Relaxed point defects in BaLiSb (P63/mmc)

Each is one defect in a periodic cell, named by the atoms that it adds and removes. Nearby atoms may have rearranged, and its site needn't be the most stable one. Unless it was free, the lattice is the bulk crystal's, which may come from another functional.

One Sb vacancy (Ba16Li16Sb15, charge +3), loosely relaxed in r2SCAN+rVV10:
47
Lattice="-4.9047 -8.4952 0 -9.8095 0 0 0 0 -18.215" pbc="T T T"
Li -7.722 -7.291 -15.971
Li -11.858 -7.32 -15.926
Sb -9.813 -5.595 -15.933
Li -9.787 -2.826 -15.931
Li -4.911 -2.375 -15.919
Sb -7.419 -1.452 -15.928
Sb -2.393 -1.455 -15.931
Ba -9.777 -8.479 -13.481
Ba -12.099 -4.157 -13.513
Ba -7.474 -4.179 -13.499
Ba -9.802 -0.144 -13.51
Sb -12.289 -7.068 -11.43
Sb -7.337 -7.068 -11.382
Sb -4.908 -2.86 -11.426
Li -4.911 -5.667 -11.292
Sb -9.808 -2.833 -11.271
Li -9.818 -5.69 -11.175
Li -7.344 -1.406 -11.209
Li -2.479 -1.408 -11.174
Ba -4.902 -8.471 -9.026
Ba -7.339 -4.257 -9.033
Ba -2.48 -4.263 -9.026
Ba -4.912 -0.001 -9.038
Li -12.249 -7.08 -6.824
Li -7.358 -7.082 -6.843
Sb -9.809 -5.671 -6.843
Sb -4.903 -5.663 -6.83
Li -9.802 -2.831 -6.833
Li -4.897 -2.823 -6.821
Sb -7.345 -1.411 -6.824
Sb -2.455 -1.415 -6.842
Ba -9.808 -8.492 -4.618
Ba -4.916 -8.464 -4.626
Ba -7.34 -4.271 -4.623
Ba -2.481 -4.267 -4.625
Li -9.819 -5.694 -2.468
Li -7.345 -1.408 -2.481
Li -2.483 -1.41 -2.474
Li -4.915 -5.669 -2.364
Sb -9.811 -2.835 -2.387
Sb -7.341 -7.071 -2.258
Sb -4.911 -2.862 -2.25
Sb -12.292 -7.07 -2.244
Ba -12.122 -4.17 -0.169
Ba -7.455 -4.171 -0.17
Ba -9.79 -0.132 -0.163
Ba -4.897 -0.004 -0.189

One Sb vacancy (Ba16Li16Sb15, charge +1), relaxed in r2SCAN+rVV10:
47
Lattice="-4.9047 -8.4952 0 -9.8095 0 0 0 0 -18.215" pbc="T T T"
Li -12.184 -7.127 -15.934
Li -7.393 -7.104 -15.947
Sb -9.81 -5.648 -15.939
Li -9.793 -2.828 -15.941
Li -4.906 -2.749 -15.933
Sb -7.366 -1.422 -15.934
Sb -2.436 -1.427 -15.938
Ba -9.793 -8.49 -13.622
Ba -12.207 -4.219 -13.587
Ba -7.381 -4.223 -13.599
Ba -9.796 -0.041 -13.598
Sb -12.269 -7.079 -11.406
Sb -7.35 -7.076 -11.386
Sb -9.812 -2.833 -11.381
Sb -4.908 -2.84 -11.406
Li -9.816 -5.682 -11.324
Li -4.916 -5.668 -11.327
Li -7.355 -1.414 -11.333
Li -2.474 -1.411 -11.326
Ba -4.904 -8.492 -9.081
Ba -2.459 -4.251 -9.08
Ba -7.354 -4.249 -9.081
Ba -4.909 -0.003 -9.089
Li -12.25 -7.079 -6.828
Li -7.35 -7.077 -6.836
Sb -9.809 -5.664 -6.834
Sb -4.903 -5.663 -6.827
Li -9.799 -2.829 -6.833
Li -4.897 -2.826 -6.827
Sb -7.356 -1.415 -6.832
Sb -2.452 -1.416 -6.834
Ba -7.361 -4.251 -4.574
Ba -2.456 -4.249 -4.576
Ba -4.907 -0.001 -4.569
Ba -0.006 -0.002 -4.576
Sb -12.269 -7.079 -2.258
Sb -7.351 -7.077 -2.266
Li -9.816 -5.682 -2.33
Li -4.916 -5.671 -2.338
Sb -9.812 -2.833 -2.282
Sb -4.908 -2.841 -2.263
Li -7.355 -1.415 -2.34
Li -2.474 -1.412 -2.33
Ba -12.215 -4.224 -0.077
Ba -7.378 -4.223 -0.061
Ba -9.794 -0.039 -0.065
Ba -9.797 -8.493 -0.043

One Sb vacancy (Ba16Li16Sb15, charge -1, atomic moments summing to 0.5 μB), relaxed in r2SCAN+rVV10:
47
Lattice="-4.9047 -8.4952 0 -9.8095 0 0 0 0 -18.215" pbc="T T T"
Li -12.21 -7.142 -15.94
Li -7.429 -7.112 -15.943
Sb -9.817 -5.659 -15.939
Li -9.798 -2.826 -15.939
Li -4.939 -2.742 -15.94
Sb -7.375 -1.421 -15.935
Sb -2.458 -1.412 -15.939
Ba -12.253 -4.243 -13.654
Ba -7.375 -4.248 -13.64
Ba -4.925 -0.004 -13.643
Ba -0.01 -0.018 -13.642
Li -4.906 -5.666 -11.514
Sb -7.35 -7.076 -11.367
Li -9.819 -5.666 -11.369
Sb -9.804 -2.831 -11.379
Li -2.461 -1.418 -11.37
Sb -12.251 -7.087 -11.325
Sb -4.907 -2.823 -11.333
Li -7.373 -1.42 -11.339
Ba -14.7 -8.479 -9.105
Ba -9.791 -8.49 -9.095
Ba -12.261 -4.255 -9.103
Ba -7.331 -4.253 -9.105
Li -12.234 -7.076 -6.828
Li -7.33 -7.074 -6.834
Sb -9.793 -5.658 -6.83
Sb -4.891 -5.662 -6.828
Li -9.78 -2.826 -6.83
Li -4.878 -2.825 -6.828
Sb -7.347 -1.418 -6.828
Sb -2.432 -1.415 -6.83
Ba -14.701 -8.479 -4.56
Ba -9.79 -8.489 -4.568
Ba -12.261 -4.256 -4.56
Ba -7.33 -4.255 -4.559
Sb -12.251 -7.088 -2.338
Sb -7.349 -7.076 -2.288
Li -9.819 -5.667 -2.287
Sb -9.804 -2.832 -2.282
Sb -4.907 -2.824 -2.332
Li -7.373 -1.421 -2.329
Li -2.461 -1.419 -2.287
Li -4.906 -5.667 -2.15
Ba -12.255 -4.242 -0.007
Ba -7.376 -4.245 -0.019
Ba -9.819 -0.021 -0.018
Ba -4.927 -0.007 -0.017

One Sb vacancy (Ba16Li16Sb15, charge +2, atomic moments summing to 0.2 μB), relaxed in r2SCAN+rVV10:
47
Lattice="-4.9047 -8.4952 0 -9.8095 0 0 0 0 -18.215" pbc="T T T"
Li -12.026 -7.221 -15.934
Li -7.54 -7.185 -15.947
Sb -9.812 -5.627 -15.936
Li -9.792 -2.827 -15.938
Li -4.909 -2.574 -15.932
Sb -7.392 -1.437 -15.931
Sb -2.421 -1.437 -15.936
Ba -9.791 -8.488 -13.561
Ba -7.422 -4.205 -13.552
Ba -9.801 -0.087 -13.55
Ba -12.157 -4.191 -13.543
Sb -12.279 -7.074 -11.423
Sb -7.345 -7.072 -11.397
Sb -4.908 -2.85 -11.42
Li -9.817 -5.687 -11.264
Li -4.914 -5.668 -11.309
Sb -9.811 -2.833 -11.339
Li -7.35 -1.411 -11.279
Li -2.478 -1.409 -11.265
Ba -4.907 -8.487 -9.063
Ba -7.351 -4.254 -9.061
Ba -2.468 -4.256 -9.061
Ba -4.911 -0.003 -9.074
Li -12.248 -7.079 -6.829
Li -7.353 -7.079 -6.836
Sb -9.809 -5.667 -6.836
Sb -4.903 -5.663 -6.831
Li -9.8 -2.829 -6.832
Li -4.896 -2.824 -6.828
Sb -7.349 -1.412 -6.829
Sb -2.454 -1.415 -6.836
Ba -4.912 -8.483 -4.596
Ba -7.352 -4.259 -4.595
Ba -2.469 -4.258 -4.597
Ba -4.908 -0.001 -4.584
Li -9.816 -5.687 -2.39
Li -4.915 -5.669 -2.353
Li -7.349 -1.411 -2.392
Li -2.477 -1.409 -2.392
Sb -7.345 -7.073 -2.258
Sb -9.81 -2.833 -2.321
Sb -12.279 -7.073 -2.243
Sb -4.908 -2.851 -2.248
Ba -9.796 -8.493 -0.103
Ba -12.162 -4.194 -0.122
Ba -7.42 -4.201 -0.112
Ba -9.797 -0.088 -0.114

One Li vacancy (Ba16Li15Sb16, charge -1), relaxed in r2SCAN+rVV10:
47
Lattice="-4.9047 -8.4952 0 -9.8095 0 0 0 0 -18.215" pbc="T T T"
Ba -12.246 -4.24 -18.188
Ba -7.38 -4.242 -18.188
Ba -9.815 -0.024 -18.188
Ba -4.907 -0.003 -18.194
Sb -4.903 -5.665 -15.983
Li -12.24 -7.083 -15.913
Li -7.351 -7.081 -15.903
Sb -9.808 -5.655 -15.916
Li -4.894 -2.82 -15.912
Sb -7.363 -1.421 -15.92
Sb -2.441 -1.423 -15.914
Li -9.795 -2.829 -15.772
Ba -4.897 -8.392 -13.562
Ba -7.258 -4.298 -13.56
Ba -2.533 -4.298 -13.569
Ba -4.901 -0.001 -13.629
Sb -12.209 -7.122 -11.385
Sb -7.413 -7.112 -11.385
Li -9.821 -5.689 -11.385
Sb -9.816 -2.837 -11.386
Sb -4.914 -2.768 -11.386
Li -7.343 -1.407 -11.387
Li -2.477 -1.415 -11.385
Ba -4.896 -8.386 -9.208
Ba -7.255 -4.301 -9.209
Ba -2.536 -4.3 -9.202
Ba -9.807 -8.494 -9.144
Li -9.796 -2.83 -7
Li -12.241 -7.083 -6.857
Li -7.351 -7.081 -6.871
Sb -9.809 -5.655 -6.856
Li -4.894 -2.82 -6.86
Sb -7.363 -1.421 -6.851
Sb -2.442 -1.423 -6.856
Sb -4.903 -5.666 -6.789
Ba -12.245 -4.238 -4.584
Ba -7.381 -4.242 -4.581
Ba -9.818 -0.024 -4.582
Ba -4.906 -0.001 -4.575
Sb -12.263 -7.081 -2.278
Sb -7.362 -7.083 -2.28
Li -9.823 -5.673 -2.278
Li -4.919 -5.669 -2.278
Sb -9.811 -2.834 -2.279
Sb -4.907 -2.833 -2.278
Li -7.367 -1.42 -2.279
Li -2.47 -1.42 -2.278

One Ba vacancy (Ba15Li16Sb16, charge -2), relaxed in r2SCAN+rVV10:
47
Lattice="-4.9047 -8.4952 0 -9.8095 0 0 0 0 -18.215" pbc="T T T"
Ba -2.454 -4.241 -18.211
Li -12.474 -7.195 -16.357
Li -7.105 -7.224 -16.368
Li -9.813 -2.543 -16.369
Sb -9.812 -5.66 -16.043
Sb -4.911 -5.596 -15.9
Li -4.897 -2.823 -15.919
Sb -7.304 -1.445 -15.899
Sb -2.499 -1.437 -15.92
Ba -9.81 -8.432 -13.771
Ba -12.214 -4.264 -13.769
Ba -7.439 -4.287 -13.773
Ba -0.023 -0.003 -13.778
Li -4.925 -5.653 -11.491
Li -7.364 -1.424 -11.49
Li -2.478 -1.42 -11.472
Sb -12.264 -7.075 -11.391
Sb -7.362 -7.077 -11.392
Li -9.827 -5.664 -11.37
Sb -9.816 -2.828 -11.391
Sb -4.91 -2.829 -11.413
Ba -9.804 -8.486 -9.111
Ba -4.915 -8.49 -9.113
Ba -7.361 -4.25 -9.113
Ba -2.449 -4.238 -9.107
Li -4.89 -2.822 -6.858
Li -12.239 -7.065 -6.761
Sb -9.808 -5.656 -6.81
Sb -4.902 -5.657 -6.834
Sb -7.356 -1.408 -6.834
Sb -2.454 -1.412 -6.829
Li -7.355 -7.062 -6.724
Li -9.796 -2.833 -6.734
Ba -7.289 -4.198 -4.452
Ba -2.491 -4.222 -4.468
Ba -4.912 -0.05 -4.462
Ba -14.697 -8.484 -4.447
Sb -12.216 -7.049 -2.296
Sb -7.408 -7.041 -2.338
Li -9.816 -5.661 -2.314
Sb -9.806 -2.888 -2.329
Sb -4.904 -2.828 -2.178
Li -4.901 -5.938 -1.854
Li -2.249 -1.297 -1.882
Li -7.621 -1.258 -1.828
Ba -9.808 -8.492 0.001
Ba -7.356 -4.243 0.002

One interstitial Sb atom (Ba16Li16Sb17, charge +1), loosely relaxed in r2SCAN+rVV10:
49
Lattice="-4.9047 -8.4952 0 -9.8095 0 0 0 0 -18.215" pbc="T T T"
Li -12.251 -7.044 -16.445
Li -4.978 -2.71 -16.3
Sb -7.45 -1.381 -16.217
Sb -7.247 -6.947 -16.096
Sb -4.595 -5.354 -16.091
Sb -9.931 -5.635 -15.824
Li -9.802 -2.77 -15.759
Sb -2.599 -1.478 -15.772
Li -7.585 -7.885 -13.782
Ba -14.455 -8.33 -13.735
Ba -7.216 -4.231 -13.719
Ba -5.442 -0.191 -13.721
Ba -2.504 -4.216 -13.535
Li -9.787 -5.658 -11.618
Sb -9.762 -2.762 -11.554
Li -2.468 -1.361 -11.553
Sb -7.329 -7.036 -11.372
Sb -12.265 -7.028 -11.263
Sb -4.918 -2.781 -11.287
Li -4.9 -5.603 -11.122
Li -7.377 -1.396 -11.049
Ba -9.715 -8.395 -9.098
Ba -7.454 -4.249 -9.11
Ba -12.132 -4.119 -9.127
Ba -0.087 -0.017 -9.101
Li -12.243 -7.005 -7.089
Li -4.88 -2.776 -7.067
Sb -4.886 -5.6 -6.993
Sb -7.347 -1.357 -7.015
Sb -9.803 -5.602 -6.774
Sb -2.443 -1.359 -6.761
Li -9.792 -2.77 -6.692
Li -7.335 -7.015 -6.624
Ba -14.568 -8.37 -4.651
Ba -2.531 -4.242 -4.651
Ba -9.913 -8.481 -4.642
Ba -7.24 -4.095 -4.65
Li -2.428 -1.332 -2.694
Sb -7.326 -6.992 -2.578
Li -9.785 -5.579 -2.626
Sb -9.768 -2.735 -2.469
Li -4.879 -5.579 -2.284
Sb -4.873 -2.742 -2.264
Sb -12.233 -6.989 -2.222
Li -7.332 -1.327 -2.111
Ba -5.041 -8.43 -0.152
Ba -9.621 -8.336 -0.164
Ba -7.411 -4.27 -0.161
Ba -12.109 -4.06 -0.189

One interstitial Sb atom (Ba16Li16Sb17, charge +3), loosely relaxed in r2SCAN+rVV10:
49
Lattice="-4.9047 -8.4952 0 -9.8095 0 0 0 0 -18.215" pbc="T T T"
Sb -7.349 -7.034 -16.865
Li -12.231 -7.084 -16.058
Li -9.744 -2.753 -16.016
Li -4.924 -2.742 -16.018
Sb -7.356 -1.37 -16.045
Sb -4.897 -5.601 -15.881
Sb -9.761 -5.672 -15.817
Sb -2.48 -1.329 -15.824
Li -7.338 -7.023 -14.208
Ba -7.308 -3.949 -13.559
Ba -5.122 -0.077 -13.559
Ba -9.56 -0.041 -13.565
Ba -12.238 -4.213 -13.478
Sb -7.344 -7.029 -11.521
Li -9.779 -5.63 -11.402
Sb -9.8 -2.779 -11.388
Li -2.448 -1.342 -11.438
Sb -12.251 -7.023 -11.313
Li -4.911 -5.625 -11.334
Sb -4.883 -2.792 -11.316
Li -7.35 -1.365 -10.977
Ba -9.739 -8.414 -9.086
Ba -4.973 -8.43 -9.084
Ba -7.367 -4.266 -9.092
Ba -2.431 -4.182 -9.061
Li -12.257 -7.032 -6.951
Sb -4.907 -5.619 -6.867
Li -9.793 -2.777 -6.874
Li -4.901 -2.782 -6.908
Sb -7.349 -1.369 -6.923
Li -7.348 -7.028 -6.789
Sb -9.798 -5.616 -6.847
Sb -2.445 -1.36 -6.823
Ba -9.836 -8.451 -4.679
Ba -4.905 -8.442 -4.669
Ba -7.359 -4.209 -4.666
Ba -2.468 -4.222 -4.665
Li -7.379 -1.373 -2.586
Li -4.927 -5.629 -2.45
Li -2.466 -1.369 -2.482
Li -9.824 -5.621 -2.433
Sb -4.895 -2.803 -2.38
Sb -12.272 -7.019 -2.35
Sb -7.374 -7.035 -2.332
Sb -9.83 -2.795 -2.335
Ba -2.459 -4.201 -0.161
Ba -7.34 -4.028 -0.242
Ba -5.049 -0.05 -0.228
Ba -9.655 -0.032 -0.23

One interstitial Sb atom (Ba16Li16Sb17, charge -1), loosely relaxed in r2SCAN+rVV10:
49
Lattice="-4.9047 -8.4952 0 -9.8095 0 0 0 0 -18.215" pbc="T T T"
Ba -7.349 -4.259 -18.173
Ba -2.411 -4.063 -18.004
Ba -0.228 -0.17 -17.974
Ba -4.69 -0.109 -17.99
Li -12.25 -7.095 -16.046
Sb -4.928 -5.675 -15.801
Sb -7.358 -1.465 -15.785
Sb -9.783 -5.675 -15.746
Li -4.935 -2.877 -15.729
Li -7.348 -7.055 -15.647
Li -9.759 -2.882 -15.626
Sb -2.463 -1.451 -15.602
Ba -14.672 -8.487 -13.566
Ba -12.289 -4.32 -13.563
Ba -4.958 -0.015 -13.565
Ba -7.344 -4.266 -13.543
Li -9.812 -5.683 -11.381
Sb -12.266 -7.102 -11.342
Sb -7.358 -7.111 -11.34
Li -4.93 -5.685 -11.307
Sb -4.906 -2.853 -11.311
Sb -9.821 -2.848 -11.349
Li -7.372 -1.457 -11.336
Li -2.464 -1.441 -11.314
Ba -14.661 -8.488 -9.107
Ba -9.866 -8.483 -9.11
Ba -12.261 -4.32 -9.113
Ba -7.371 -4.272 -9.134
Sb -2.453 -1.424 -7.089
Li -7.341 -7.046 -7.019
Li -9.753 -2.867 -7.012
Li -4.933 -2.865 -7.017
Sb -9.785 -5.665 -6.917
Sb -4.923 -5.665 -6.905
Sb -7.352 -1.465 -6.892
Li -12.25 -7.09 -6.6
Ba -2.433 -3.993 -4.689
Ba -0.219 -0.15 -4.683
Ba -4.694 -0.114 -4.674
Ba -7.333 -4.261 -4.506
Sb -12.27 -7.061 -3.606
Sb -7.355 -7.119 -2.234
Li -10.029 -5.799 -2.247
Li -4.704 -5.822 -2.223
Sb -9.817 -2.847 -2.234
Sb -4.88 -2.833 -2.216
Li -2.465 -1.44 -2.218
Li -7.377 -1.194 -2.222
Sb -12.299 -7.143 -0.873

One interstitial Sb atom (Ba16Li16Sb17, charge -3), relaxed in r2SCAN+rVV10:
49
Lattice="-4.9047 -8.4952 0 -9.8095 0 0 0 0 -18.215" pbc="T T T"
Ba -7.322 -4.26 -18.183
Ba -2.401 -4.065 -17.981
Ba -4.694 -0.091 -17.984
Ba -0.191 -0.14 -17.965
Li -12.26 -7.097 -16.093
Sb -9.775 -5.666 -15.701
Sb -4.943 -5.665 -15.701
Li -4.938 -2.874 -15.679
Sb -7.36 -1.479 -15.7
Li -7.346 -7.053 -15.637
Li -9.759 -2.874 -15.633
Sb -2.462 -1.444 -15.555
Ba -14.676 -8.49 -13.566
Ba -9.878 -8.494 -13.571
Ba -12.28 -4.333 -13.569
Ba -7.375 -4.275 -13.526
Li -4.933 -5.683 -11.356
Sb -12.265 -7.101 -11.338
Sb -7.364 -7.114 -11.334
Li -9.82 -5.685 -11.328
Sb -9.826 -2.849 -11.328
Sb -4.901 -2.847 -11.332
Li -7.375 -1.453 -11.339
Li -2.472 -1.442 -11.325
Ba -14.677 -8.478 -9.115
Ba -12.294 -4.332 -9.111
Ba -7.365 -4.275 -9.148
Ba -4.972 -0.004 -9.114
Li -9.762 -2.869 -7.064
Sb -2.462 -1.436 -7.134
Li -7.347 -7.049 -7.033
Sb -9.778 -5.663 -6.977
Sb -4.944 -5.66 -6.962
Li -4.935 -2.869 -6.989
Sb -7.359 -1.476 -6.974
Li -12.261 -7.097 -6.575
Ba -2.4 -4.039 -4.699
Ba -4.692 -0.089 -4.681
Ba -0.197 -0.14 -4.711
Ba -7.321 -4.261 -4.485
Sb -12.282 -7.097 -3.734
Sb -7.351 -7.114 -2.239
Li -10.111 -5.853 -2.228
Li -4.594 -5.885 -2.234
Sb -9.808 -2.844 -2.236
Sb -4.873 -2.833 -2.238
Li -2.451 -1.44 -2.229
Li -7.379 -1.08 -2.226
Sb -12.285 -7.111 -0.72

One interstitial Sb atom (Ba16Li16Sb17, charge +2, atomic moments summing to 0.4 μB), loosely relaxed in r2SCAN+rVV10:
49
Lattice="-4.9047 -8.4952 0 -9.8095 0 0 0 0 -18.215" pbc="T T T"
Li -12.215 -7.095 -16.36
Li -4.963 -2.68 -16.356
Sb -7.173 -6.957 -16.319
Sb -7.449 -1.401 -16.21
Sb -4.654 -5.408 -16.108
Li -9.782 -2.777 -15.652
Sb -2.572 -1.391 -15.68
Sb -9.795 -5.726 -15.635
Li -7.888 -7.374 -13.914
Ba -14.539 -8.339 -13.634
Ba -7.143 -4.101 -13.615
Ba -5.486 -0.309 -13.597
Ba -2.539 -4.265 -13.443
Li -9.775 -5.681 -11.685
Li -2.491 -1.325 -11.667
Sb -9.764 -2.761 -11.589
Sb -7.318 -7.018 -11.429
Sb -12.267 -7.029 -11.209
Sb -4.9 -2.795 -11.199
Li -4.886 -5.608 -10.958
Li -7.378 -1.384 -10.837
Ba -9.659 -8.369 -9.078
Ba -7.512 -4.299 -9.091
Ba -12.088 -4.102 -9.101
Ba -0.159 -0.047 -9.084
Li -12.256 -7.024 -7.202
Li -4.89 -2.79 -7.201
Sb -4.898 -5.618 -7.058
Sb -7.356 -1.372 -7.082
Sb -9.811 -5.62 -6.714
Sb -2.452 -1.375 -6.706
Li -9.798 -2.784 -6.611
Li -7.341 -7.027 -6.532
Ba -14.537 -8.357 -4.694
Ba -2.573 -4.275 -4.68
Ba -7.194 -4.093 -4.691
Ba -5.04 -0.028 -4.672
Li -9.765 -5.592 -2.771
Li -2.413 -1.338 -2.8
Sb -7.31 -7.002 -2.623
Sb -9.763 -2.756 -2.516
Li -4.881 -5.599 -2.263
Sb -12.216 -6.988 -2.196
Sb -4.852 -2.761 -2.211
Li -7.314 -1.339 -2.171
Ba -0.063 -0.013 -0.259
Ba -9.612 -8.34 -0.218
Ba -7.43 -4.224 -0.249
Ba -12.069 -4.071 -0.203

One interstitial Ba atom (Ba17Li16Sb16, charge +2), relaxed in r2SCAN+rVV10:
49
Lattice="-4.9047 -8.4952 0 -9.8095 0 0 0 0 -18.215" pbc="T T T"
Li -12.175 -7.044 -16.508
Li -7.287 -7.048 -16.177
Sb -9.729 -5.627 -16.154
Li -9.737 -2.805 -16.167
Sb -4.85 -5.622 -16.087
Sb -7.286 -1.404 -16.079
Sb -2.373 -1.384 -16.082
Li -4.836 -2.799 -15.97
Ba -14.385 -8.307 -13.953
Ba -10.02 -8.286 -13.944
Ba -12.184 -4.543 -13.949
Ba -7.386 -4.27 -13.721
Ba -2.381 -1.383 -12.739
Sb -12.194 -7.051 -11.515
Li -4.883 -5.652 -11.487
Li -7.335 -1.412 -11.485
Sb -4.929 -2.862 -11.448
Sb -7.272 -7.024 -11.201
Li -9.752 -5.637 -11.215
Sb -9.719 -2.805 -11.178
Li -2.242 -1.326 -9.812
Ba -9.953 -8.474 -9.095
Ba -14.386 -8.312 -9.056
Ba -12.304 -4.413 -9.086
Ba -7.227 -4.182 -9.036
Li -7.287 -7.071 -7.084
Li -9.756 -2.796 -7.102
Sb -2.391 -1.394 -7.06
Sb -9.758 -5.651 -6.969
Sb -4.841 -5.638 -6.756
Sb -7.29 -1.391 -6.762
Li -4.83 -2.803 -6.722
Li -12.186 -7.052 -6.563
Ba -9.668 -8.424 -4.641
Ba -7.378 -4.269 -4.635
Ba -12.113 -4.18 -4.644
Ba -0.014 -0.024 -4.641
Li -4.838 -5.638 -2.553
Li -7.291 -1.388 -2.554
Sb -4.83 -2.802 -2.486
Sb -12.195 -7.051 -2.389
Li -2.392 -1.395 -2.375
Sb -7.292 -7.058 -2.333
Li -9.752 -5.646 -2.267
Sb -9.744 -2.809 -2.339
Ba -14.644 -8.478 -0.206
Ba -7.23 -4.179 -0.187
Ba -2.425 -4.17 -0.199
Ba -4.815 -0.046 -0.197

One interstitial Ba atom (Ba17Li16Sb16, charge +1, atomic moments summing to 0.3 μB), loosely relaxed in r2SCAN+rVV10:
49
Lattice="-4.9047 -8.4952 0 -9.8095 0 0 0 0 -18.215" pbc="T T T"
Li -12.176 -7.045 -16.44
Sb -9.746 -5.636 -16.157
Sb -2.422 -1.387 -16.174
Li -7.301 -7.071 -16.077
Sb -4.862 -5.629 -16.105
Sb -7.298 -1.406 -16.084
Li -9.785 -2.789 -15.985
Li -4.845 -2.805 -15.993
Ba -14.371 -8.318 -13.93
Ba -9.97 -8.331 -13.929
Ba -12.18 -4.501 -13.936
Ba -7.424 -4.249 -13.719
Ba -2.301 -1.393 -12.802
Sb -12.158 -7.045 -11.509
Li -4.866 -5.655 -11.51
Sb -4.904 -2.848 -11.466
Li -7.325 -1.406 -11.481
Sb -7.259 -7.035 -11.159
Li -9.733 -5.628 -11.207
Sb -9.708 -2.795 -11.051
Li -2.248 -1.318 -9.847
Ba -9.93 -8.469 -9.114
Ba -14.374 -8.311 -9.067
Ba -12.285 -4.401 -9.11
Ba -7.181 -4.174 -9.06
Li -9.75 -2.799 -7.192
Li -7.286 -7.067 -7.143
Sb -2.394 -1.393 -7.071
Sb -9.756 -5.65 -6.962
Sb -4.832 -5.635 -6.764
Sb -7.282 -1.389 -6.774
Li -4.821 -2.798 -6.739
Li -12.175 -7.049 -6.574
Ba -7.372 -4.265 -4.655
Ba -12.123 -4.178 -4.653
Ba -0.018 -0.024 -4.654
Ba -9.673 -8.429 -4.647
Li -4.85 -5.639 -2.531
Sb -4.843 -2.806 -2.482
Li -7.301 -1.393 -2.541
Sb -12.208 -7.057 -2.423
Sb -7.301 -7.058 -2.364
Sb -9.754 -2.81 -2.365
Li -2.409 -1.398 -2.353
Li -9.765 -5.647 -2.299
Ba -14.675 -8.488 -0.178
Ba -2.431 -4.19 -0.188
Ba -4.848 -0.024 -0.197
Ba -7.267 -4.196 -0.149

Sb in place of one Li atom (Ba16Li15Sb17, charge +2), loosely relaxed in r2SCAN+rVV10:
48
Lattice="-4.9047 -8.4952 0 -9.8095 0 0 0 0 -18.215" pbc="T T T"
Li -12.253 -7.07 -16.05
Li -7.332 -7.068 -16.095
Li -9.791 -2.825 -16.087
Li -4.892 -2.835 -16.05
Sb -9.8 -5.672 -15.986
Sb -4.892 -5.659 -16.031
Sb -2.453 -1.407 -15.986
Sb -7.341 -1.407 -15.93
Ba -9.774 -8.482 -13.811
Ba -12.201 -4.205 -13.83
Ba -7.424 -4.249 -13.817
Ba -9.842 -0.06 -13.82
Sb -4.919 -5.664 -11.821
Sb -7.457 -7.156 -11.353
Sb -9.804 -2.832 -11.403
Li -7.445 -1.457 -11.409
Sb -12.206 -7.08 -11.296
Li -9.829 -5.579 -11.333
Sb -4.864 -2.754 -11.321
Li -2.388 -1.473 -11.334
Ba -7.367 -4.264 -9.009
Ba -2.472 -4.242 -8.993
Ba -0.033 0 -9.005
Ba -4.932 -0.01 -8.876
Sb -9.809 -5.659 -6.827
Sb -4.913 -5.665 -6.824
Sb -7.37 -1.423 -6.823
Sb -2.455 -1.414 -6.811
Li -12.274 -7.071 -6.729
Li -7.342 -7.069 -6.738
Li -9.813 -2.83 -6.739
Li -4.904 -2.845 -6.721
Ba -9.8 -8.488 -4.514
Ba -4.905 -8.492 -4.536
Ba -7.356 -4.251 -4.534
Ba -12.253 -4.245 -4.548
Sb -12.265 -7.079 -2.293
Sb -7.361 -7.081 -2.262
Li -9.816 -5.665 -2.28
Li -4.913 -5.666 -2.29
Sb -9.808 -2.832 -2.26
Sb -4.907 -2.832 -2.294
Li -7.367 -1.418 -2.316
Li -2.457 -1.419 -2.284
Ba -14.699 -8.488 -0.058
Ba -9.804 -8.491 -0.065
Ba -12.252 -4.245 -0.06
Ba -7.348 -4.243 -0.059

Sb in place of one Li atom (Ba16Li15Sb17, charge -2), loosely relaxed in r2SCAN+rVV10:
48
Lattice="-4.9047 -8.4952 0 -9.8095 0 0 0 0 -18.215" pbc="T T T"
Ba -9.814 -8.492 -18.197
Ba -12.247 -4.236 -18.195
Ba -7.392 -4.24 -18.207
Ba -0.013 -0.024 -18.196
Sb -4.91 -5.66 -16.091
Li -12.257 -7.078 -15.985
Li -7.353 -7.084 -15.951
Sb -9.82 -5.653 -15.979
Li -4.893 -2.82 -15.955
Sb -7.375 -1.41 -15.999
Sb -2.44 -1.422 -15.971
Li -9.819 -2.812 -15.741
Ba -4.907 -0.001 -13.754
Ba -7.33 -4.268 -13.688
Ba -2.588 -4.367 -13.561
Ba -4.872 -8.293 -13.547
Sb -7.573 -7.41 -11.388
Sb -11.934 -7.201 -11.384
Li -9.715 -5.676 -11.388
Sb -5.413 -5.463 -11.384
Sb -9.708 -2.86 -11.385
Sb -4.688 -2.536 -11.386
Li -7.267 -1.46 -11.384
Li -2.27 -1.523 -11.389
Ba -4.877 -8.29 -9.238
Ba -2.594 -4.366 -9.215
Ba -7.327 -4.265 -9.084
Ba -4.914 -0.015 -9.029
Li -9.816 -2.812 -7.031
Li -12.254 -7.078 -6.797
Li -7.351 -7.084 -6.821
Sb -9.818 -5.652 -6.794
Li -4.892 -2.822 -6.821
Sb -7.373 -1.41 -6.779
Sb -2.438 -1.423 -6.8
Sb -4.908 -5.662 -6.685
Ba -12.251 -4.233 -4.576
Ba -7.39 -4.236 -4.566
Ba -4.912 -0.004 -4.568
Ba -0.017 -0.025 -4.568
Sb -12.264 -7.08 -2.282
Sb -7.372 -7.081 -2.283
Li -9.831 -5.673 -2.278
Li -4.922 -5.667 -2.277
Sb -9.813 -2.831 -2.281
Sb -4.911 -2.828 -2.285
Li -7.368 -1.414 -2.28
Li -2.477 -1.417 -2.284
